Relaxed structures from a DFT study of PF2 adsorbed on Si-terminated NiSi2(111)

They can include metastable forms and reference structures, such as a clean host or a free molecule. Learned potentials proposed many of the starting structures, and made any amorphous part.

A slab (F2Ni36PSi72), relaxed in rev-vdW-DF2 with the first 54 atoms held:
111
Lattice="11.5344 0 0 -5.7672 9.9891 0 0 0 27.5" pbc="T T F"
Si 0 2.22 6
Si 3.845 2.22 6
Si 7.69 2.22 6
Si -1.922 5.55 6
Si 1.922 5.55 6
Si 5.767 5.55 6
Si -3.845 8.879 6
Si 0 8.879 6
Si 3.845 8.879 6
Ni 1.922 1.11 6.785
Ni 5.767 1.11 6.785
Ni 9.612 1.11 6.785
Ni 0 4.44 6.785
Ni 3.845 4.44 6.785
Ni 7.69 4.44 6.785
Ni -1.922 7.769 6.785
Ni 1.922 7.769 6.785
Ni 5.767 7.769 6.785
Si 0 0 7.57
Si 3.845 0 7.57
Si 7.69 0 7.57
Si -1.922 3.33 7.57
Si 1.922 3.33 7.57
Si 5.767 3.33 7.57
Si -3.845 6.659 7.57
Si 0 6.659 7.57
Si 3.845 6.659 7.57
Si 1.922 1.11 9.139
Si 5.767 1.11 9.139
Si 9.612 1.11 9.139
Si 0 4.44 9.139
Si 3.845 4.44 9.139
Si 7.69 4.44 9.139
Si -1.922 7.769 9.139
Si 1.922 7.769 9.139
Si 5.767 7.769 9.139
Ni 0 0 9.924
Ni 3.845 0 9.924
Ni 7.69 0 9.924
Ni -1.922 3.33 9.924
Ni 1.922 3.33 9.924
Ni 5.767 3.33 9.924
Ni -3.845 6.659 9.924
Ni 0 6.659 9.924
Ni 3.845 6.659 9.924
Si 0 2.22 10.709
Si 3.845 2.22 10.709
Si 7.69 2.22 10.709
Si -1.922 5.55 10.709
Si 1.922 5.55 10.709
Si 5.767 5.55 10.709
Si -3.845 8.879 10.709
Si 0 8.879 10.709
Si 3.845 8.879 10.709
Si -1.891 3.328 12.271
Si 1.949 3.315 12.275
Si 5.799 3.31 12.275
Si -3.8 6.632 12.271
Si 0.042 6.647 12.269
Si 3.883 6.641 12.276
Si -5.74 9.967 12.273
Si -1.89 9.962 12.275
Si 1.96 9.975 12.277
Ni 0.018 2.208 13.041
Ni -3.81 8.841 13.043
Ni 3.876 2.197 13.066
Ni 7.729 2.214 13.058
Ni -1.864 5.543 13.1
Ni 1.959 5.531 13.058
Ni 5.814 5.524 13.059
Ni 0.039 8.86 13.056
Ni 3.878 8.857 13.067
Si 1.942 1.08 13.783
Si 5.813 1.089 13.836
Si 3.886 4.425 13.84
Si 9.648 1.093 13.854
Si 0.057 4.412 13.899
Si 7.741 4.427 13.867
Si 1.954 7.743 13.865
Si 5.808 7.743 13.854
Si -1.879 7.768 13.897
Si 0.036 2.196 15.43
Si 3.887 2.18 15.435
Si 7.74 2.204 15.44
Si 1.988 5.538 15.447
Si 5.831 5.506 15.441
Si -3.793 8.828 15.43
Si 0.079 8.845 15.447
Si -1.829 5.543 15.49
Si 3.906 8.85 15.45
Ni 1.925 1.048 16.04
Ni 5.825 1.086 16.128
Ni 3.908 4.403 16.133
Ni 9.649 1.088 16.16
Ni 0.097 4.403 16.221
Ni 7.773 4.424 16.173
Ni 1.995 7.746 16.171
Ni 5.822 7.716 16.16
Ni -1.85 7.778 16.222
Si -1.846 3.3 16.892
Si 5.828 3.301 16.901
Si -3.778 6.647 16.89
Si 0.076 6.64 16.936
Si 3.903 6.606 16.898
Si -5.73 9.948 16.866
Si 1.96 9.971 16.893
Si 3.872 0.074 16.977
Si 2.051 3.222 16.979
P 3.123 1.739 18.579
F 1.942 1.054 19.422
F 3.951 2.206 19.887

A slab (F2Ni36PSi72), relaxed in rev-vdW-DF2 with the first 54 atoms held:
111
Lattice="11.5344 0 0 -5.7672 9.9891 0 0 0 27.5" pbc="T T F"
Si 0 2.22 6
Si 3.845 2.22 6
Si 7.69 2.22 6
Si -1.922 5.55 6
Si 1.922 5.55 6
Si 5.767 5.55 6
Si -3.845 8.879 6
Si 0 8.879 6
Si 3.845 8.879 6
Ni 1.922 1.11 6.785
Ni 5.767 1.11 6.785
Ni 9.612 1.11 6.785
Ni 0 4.44 6.785
Ni 3.845 4.44 6.785
Ni 7.69 4.44 6.785
Ni -1.922 7.769 6.785
Ni 1.922 7.769 6.785
Ni 5.767 7.769 6.785
Si 0 0 7.57
Si 3.845 0 7.57
Si 7.69 0 7.57
Si -1.922 3.33 7.57
Si 1.922 3.33 7.57
Si 5.767 3.33 7.57
Si -3.845 6.659 7.57
Si 0 6.659 7.57
Si 3.845 6.659 7.57
Si 1.922 1.11 9.139
Si 5.767 1.11 9.139
Si 9.612 1.11 9.139
Si 0 4.44 9.139
Si 3.845 4.44 9.139
Si 7.69 4.44 9.139
Si -1.922 7.769 9.139
Si 1.922 7.769 9.139
Si 5.767 7.769 9.139
Ni 0 0 9.924
Ni 3.845 0 9.924
Ni 7.69 0 9.924
Ni -1.922 3.33 9.924
Ni 1.922 3.33 9.924
Ni 5.767 3.33 9.924
Ni -3.845 6.659 9.924
Ni 0 6.659 9.924
Ni 3.845 6.659 9.924
Si 0 2.22 10.709
Si 3.845 2.22 10.709
Si 7.69 2.22 10.709
Si -1.922 5.55 10.709
Si 1.922 5.55 10.709
Si 5.767 5.55 10.709
Si -3.845 8.879 10.709
Si 0 8.879 10.709
Si 3.845 8.879 10.709
Si -1.892 3.308 12.264
Si 1.956 3.311 12.273
Si 5.799 3.31 12.273
Si -3.811 6.642 12.274
Si 0.033 6.64 12.273
Si 3.879 6.64 12.276
Si -5.733 9.969 12.274
Si -1.888 9.97 12.277
Si 1.955 9.969 12.273
Ni 0.028 2.202 13.056
Ni 3.881 2.2 13.065
Ni 7.729 2.201 13.061
Ni -1.888 5.519 13.056
Ni 1.955 5.527 13.061
Ni 5.808 5.527 13.061
Ni -3.807 8.859 13.07
Ni 0.037 8.857 13.065
Ni 3.882 8.864 13.062
Si 1.954 1.093 13.832
Si 5.808 1.089 13.842
Si -1.883 7.738 13.833
Si 9.649 1.089 13.858
Si 0.037 4.417 13.854
Si 3.884 4.423 13.854
Si 7.728 4.416 13.859
Si 1.966 7.745 13.853
Si 5.802 7.745 13.854
Si 0.05 2.189 15.435
Si 7.741 2.186 15.441
Si -1.869 5.513 15.435
Si 1.974 5.514 15.446
Si 5.828 5.518 15.447
Si 3.904 8.852 15.447
Si 3.9 2.204 15.456
Si -3.789 8.847 15.462
Si 0.07 8.838 15.454
Ni 1.965 1.091 16.119
Ni 5.828 1.08 16.135
Ni -1.862 7.719 16.12
Ni 9.665 1.079 16.169
Ni 0.052 4.405 16.164
Ni 3.902 4.42 16.163
Ni 7.745 4.404 16.169
Ni 1.99 7.732 16.161
Ni 5.823 7.737 16.163
Si -1.868 3.298 16.87
Si 1.977 3.291 16.896
Si 5.817 3.285 16.902
Si -3.775 6.634 16.899
Si 0.048 6.632 16.895
Si 3.905 6.631 16.879
Si -5.7 9.968 16.9
Si -1.867 9.956 16.858
Si 1.964 9.96 16.901
P -2.261 9.743 19.154
F 3.724 1.289 19.617
F -0.821 9.178 19.628

A slab (F2Ni36PSi72), relaxed in rev-vdW-DF2 with the first 54 atoms held:
111
Lattice="11.5344 0 0 -5.7672 9.9891 0 0 0 27.5" pbc="T T F"
Si 0 2.22 6
Si 3.845 2.22 6
Si 7.69 2.22 6
Si -1.922 5.55 6
Si 1.922 5.55 6
Si 5.767 5.55 6
Si -3.845 8.879 6
Si 0 8.879 6
Si 3.845 8.879 6
Ni 1.922 1.11 6.785
Ni 5.767 1.11 6.785
Ni 9.612 1.11 6.785
Ni 0 4.44 6.785
Ni 3.845 4.44 6.785
Ni 7.69 4.44 6.785
Ni -1.922 7.769 6.785
Ni 1.922 7.769 6.785
Ni 5.767 7.769 6.785
Si 0 0 7.57
Si 3.845 0 7.57
Si 7.69 0 7.57
Si -1.922 3.33 7.57
Si 1.922 3.33 7.57
Si 5.767 3.33 7.57
Si -3.845 6.659 7.57
Si 0 6.659 7.57
Si 3.845 6.659 7.57
Si 1.922 1.11 9.139
Si 5.767 1.11 9.139
Si 9.612 1.11 9.139
Si 0 4.44 9.139
Si 3.845 4.44 9.139
Si 7.69 4.44 9.139
Si -1.922 7.769 9.139
Si 1.922 7.769 9.139
Si 5.767 7.769 9.139
Ni 0 0 9.924
Ni 3.845 0 9.924
Ni 7.69 0 9.924
Ni -1.922 3.33 9.924
Ni 1.922 3.33 9.924
Ni 5.767 3.33 9.924
Ni -3.845 6.659 9.924
Ni 0 6.659 9.924
Ni 3.845 6.659 9.924
Si 0 2.22 10.709
Si 3.845 2.22 10.709
Si 7.69 2.22 10.709
Si -1.922 5.55 10.709
Si 1.922 5.55 10.709
Si 5.767 5.55 10.709
Si -3.845 8.879 10.709
Si 0 8.879 10.709
Si 3.845 8.879 10.709
Si -1.887 3.309 12.264
Si 1.957 3.311 12.273
Si 5.8 3.31 12.273
Si -3.812 6.64 12.273
Si 0.033 6.641 12.273
Si 3.877 6.64 12.276
Si -5.734 9.968 12.273
Si -1.89 9.97 12.277
Si 1.954 9.97 12.273
Ni 0.033 2.201 13.06
Ni 3.881 2.199 13.066
Ni 7.733 2.203 13.057
Ni -1.886 5.52 13.056
Ni 1.953 5.527 13.062
Ni 5.806 5.527 13.061
Ni -3.809 8.858 13.066
Ni 0.034 8.859 13.069
Ni 3.88 8.864 13.062
Si 1.958 1.089 13.841
Si 5.812 1.093 13.834
Si -1.885 7.739 13.834
Si 9.651 1.089 13.858
Si 0.038 4.416 13.858
Si 3.882 4.423 13.854
Si 7.729 4.417 13.855
Si 1.964 7.745 13.853
Si 5.801 7.745 13.854
Si 0.058 2.186 15.44
Si 7.749 2.188 15.435
Si -1.865 5.513 15.435
Si 1.973 5.516 15.447
Si 5.827 5.515 15.446
Si 3.899 8.852 15.447
Si 3.902 2.204 15.456
Si -3.802 8.838 15.456
Si 0.057 8.846 15.46
Ni 1.972 1.081 16.132
Ni 5.836 1.089 16.122
Ni -1.87 7.72 16.121
Ni 9.67 1.079 16.169
Ni 0.056 4.404 16.169
Ni 3.9 4.419 16.162
Ni 7.749 4.405 16.163
Ni 1.98 7.736 16.16
Ni 5.812 7.732 16.162
Si -1.867 3.297 16.869
Si 1.981 3.285 16.902
Si 5.822 3.29 16.896
Si -3.783 6.632 16.896
Si 0.04 6.634 16.898
Si 3.895 6.63 16.878
Si -5.699 9.961 16.902
Si -1.866 9.957 16.86
Si 1.965 9.967 16.898
P -1.523 9.754 19.165
F 4.011 1.301 19.616
F -2.971 9.184 19.611

A slab (F2Ni36PSi72), relaxed in rev-vdW-DF2 with the first 54 atoms held:
111
Lattice="11.5344 0 0 -5.7672 9.9891 0 0 0 27.5" pbc="T T F"
Si 0 2.22 6
Si 3.845 2.22 6
Si 7.69 2.22 6
Si -1.922 5.55 6
Si 1.922 5.55 6
Si 5.767 5.55 6
Si -3.845 8.879 6
Si 0 8.879 6
Si 3.845 8.879 6
Ni 1.922 1.11 6.785
Ni 5.767 1.11 6.785
Ni 9.612 1.11 6.785
Ni 0 4.44 6.785
Ni 3.845 4.44 6.785
Ni 7.69 4.44 6.785
Ni -1.922 7.769 6.785
Ni 1.922 7.769 6.785
Ni 5.767 7.769 6.785
Si 0 0 7.57
Si 3.845 0 7.57
Si 7.69 0 7.57
Si -1.922 3.33 7.57
Si 1.922 3.33 7.57
Si 5.767 3.33 7.57
Si -3.845 6.659 7.57
Si 0 6.659 7.57
Si 3.845 6.659 7.57
Si 1.922 1.11 9.139
Si 5.767 1.11 9.139
Si 9.612 1.11 9.139
Si 0 4.44 9.139
Si 3.845 4.44 9.139
Si 7.69 4.44 9.139
Si -1.922 7.769 9.139
Si 1.922 7.769 9.139
Si 5.767 7.769 9.139
Ni 0 0 9.924
Ni 3.845 0 9.924
Ni 7.69 0 9.924
Ni -1.922 3.33 9.924
Ni 1.922 3.33 9.924
Ni 5.767 3.33 9.924
Ni -3.845 6.659 9.924
Ni 0 6.659 9.924
Ni 3.845 6.659 9.924
Si 0 2.22 10.709
Si 3.845 2.22 10.709
Si 7.69 2.22 10.709
Si -1.922 5.55 10.709
Si 1.922 5.55 10.709
Si 5.767 5.55 10.709
Si -3.845 8.879 10.709
Si 0 8.879 10.709
Si 3.845 8.879 10.709
Si -1.888 3.309 12.273
Si 1.957 3.311 12.277
Si 5.8 3.31 12.273
Si -3.814 6.638 12.264
Si 0.034 6.641 12.273
Si 3.877 6.64 12.273
Si -5.734 9.971 12.274
Si -1.89 9.969 12.273
Si 1.957 9.97 12.276
Ni 0.038 2.2 13.069
Ni 3.881 2.198 13.065
Ni 7.726 2.204 13.062
Ni -1.894 5.532 13.056
Ni 1.958 5.529 13.065
Ni 5.806 5.531 13.061
Ni -3.811 8.849 13.056
Ni 0.032 8.857 13.062
Ni 3.885 8.857 13.061
Si 1.962 1.079 13.833
Si 0.031 4.423 13.832
Si 3.886 4.419 13.843
Si 5.81 1.086 13.853
Si 9.646 1.085 13.854
Si 7.726 4.419 13.858
Si -1.886 7.747 13.854
Si 5.805 7.746 13.859
Si 1.961 7.752 13.854
Si 7.749 2.193 15.447
Si -1.873 5.518 15.435
Si 5.818 5.515 15.441
Si -3.791 8.843 15.435
Si 0.051 8.844 15.446
Si 3.905 8.848 15.447
Si 0.056 2.187 15.461
Si 3.914 2.179 15.454
Si 1.978 5.534 15.456
Ni 1.983 1.06 16.12
Ni 0.042 4.42 16.119
Ni 3.905 4.41 16.136
Ni 5.834 1.073 16.161
Ni 9.667 1.077 16.163
Ni 7.742 4.409 16.169
Ni -1.871 7.735 16.164
Ni 1.979 7.749 16.163
Ni 5.822 7.734 16.169
Si -1.855 3.309 16.9
Si 1.977 3.297 16.86
Si 5.808 3.301 16.901
Si -3.791 6.627 16.87
Si 0.054 6.621 16.896
Si 3.894 6.615 16.902
Si -5.698 9.964 16.899
Si -1.874 9.961 16.895
Si 1.982 9.961 16.879
P 1.564 3.069 19.152
F 2.998 2.5 19.639
F 1.778 4.599 19.631

A slab (F2Ni36PSi72), relaxed in rev-vdW-DF2 with the first 54 atoms held:
111
Lattice="11.5344 0 0 -5.7672 9.9891 0 0 0 27.5" pbc="T T F"
Si 0 2.22 6
Si 3.845 2.22 6
Si 7.69 2.22 6
Si -1.922 5.55 6
Si 1.922 5.55 6
Si 5.767 5.55 6
Si -3.845 8.879 6
Si 0 8.879 6
Si 3.845 8.879 6
Ni 1.922 1.11 6.785
Ni 5.767 1.11 6.785
Ni 9.612 1.11 6.785
Ni 0 4.44 6.785
Ni 3.845 4.44 6.785
Ni 7.69 4.44 6.785
Ni -1.922 7.769 6.785
Ni 1.922 7.769 6.785
Ni 5.767 7.769 6.785
Si 0 0 7.57
Si 3.845 0 7.57
Si 7.69 0 7.57
Si -1.922 3.33 7.57
Si 1.922 3.33 7.57
Si 5.767 3.33 7.57
Si -3.845 6.659 7.57
Si 0 6.659 7.57
Si 3.845 6.659 7.57
Si 1.922 1.11 9.139
Si 5.767 1.11 9.139
Si 9.612 1.11 9.139
Si 0 4.44 9.139
Si 3.845 4.44 9.139
Si 7.69 4.44 9.139
Si -1.922 7.769 9.139
Si 1.922 7.769 9.139
Si 5.767 7.769 9.139
Ni 0 0 9.924
Ni 3.845 0 9.924
Ni 7.69 0 9.924
Ni -1.922 3.33 9.924
Ni 1.922 3.33 9.924
Ni 5.767 3.33 9.924
Ni -3.845 6.659 9.924
Ni 0 6.659 9.924
Ni 3.845 6.659 9.924
Si 0 2.22 10.709
Si 3.845 2.22 10.709
Si 7.69 2.22 10.709
Si -1.922 5.55 10.709
Si 1.922 5.55 10.709
Si 5.767 5.55 10.709
Si -3.845 8.879 10.709
Si 0 8.879 10.709
Si 3.845 8.879 10.709
Si -1.889 3.309 12.273
Si 1.955 3.311 12.277
Si 5.799 3.31 12.273
Si -3.809 6.639 12.264
Si 0.035 6.64 12.273
Si 3.878 6.64 12.273
Si -5.734 9.97 12.273
Si -1.89 9.971 12.273
Si 1.955 9.97 12.276
Ni 0.036 2.199 13.066
Ni 3.879 2.2 13.069
Ni 7.724 2.204 13.062
Ni -1.889 5.53 13.061
Ni 1.959 5.529 13.066
Ni 5.811 5.532 13.057
Ni -3.808 8.85 13.056
Ni 0.031 8.857 13.062
Ni 3.884 8.857 13.061
Si 1.96 1.079 13.834
Si 0.035 4.419 13.841
Si 3.89 4.422 13.834
Si 5.809 1.086 13.853
Si 9.646 1.086 13.854
Si 7.729 4.419 13.858
Si -1.885 7.746 13.858
Si 5.806 7.747 13.855
Si 1.96 7.752 13.854
Si 7.744 2.193 15.447
Si -1.864 5.516 15.44
Si 5.827 5.518 15.435
Si -3.787 8.843 15.435
Si 0.05 8.846 15.447
Si 3.905 8.845 15.446
Si 0.043 2.179 15.456
Si 3.901 2.187 15.46
Si 1.98 5.533 15.456
Ni 1.975 1.06 16.121
Ni 0.05 4.411 16.133
Ni 3.914 4.419 16.121
Ni 5.824 1.077 16.16
Ni 9.657 1.072 16.162
Ni 7.748 4.408 16.169
Ni -1.866 7.734 16.169
Ni 1.978 7.749 16.163
Ni 5.827 7.735 16.164
Si -1.854 3.301 16.902
Si 1.979 3.297 16.86
Si 5.809 3.307 16.898
Si -3.789 6.627 16.869
Si 0.059 6.614 16.902
Si 3.9 6.619 16.896
Si -5.705 9.961 16.896
Si -1.882 9.964 16.899
Si 1.973 9.96 16.878
P 2.335 3.093 19.164
F 0.889 2.528 19.62
F 2.107 4.629 19.618
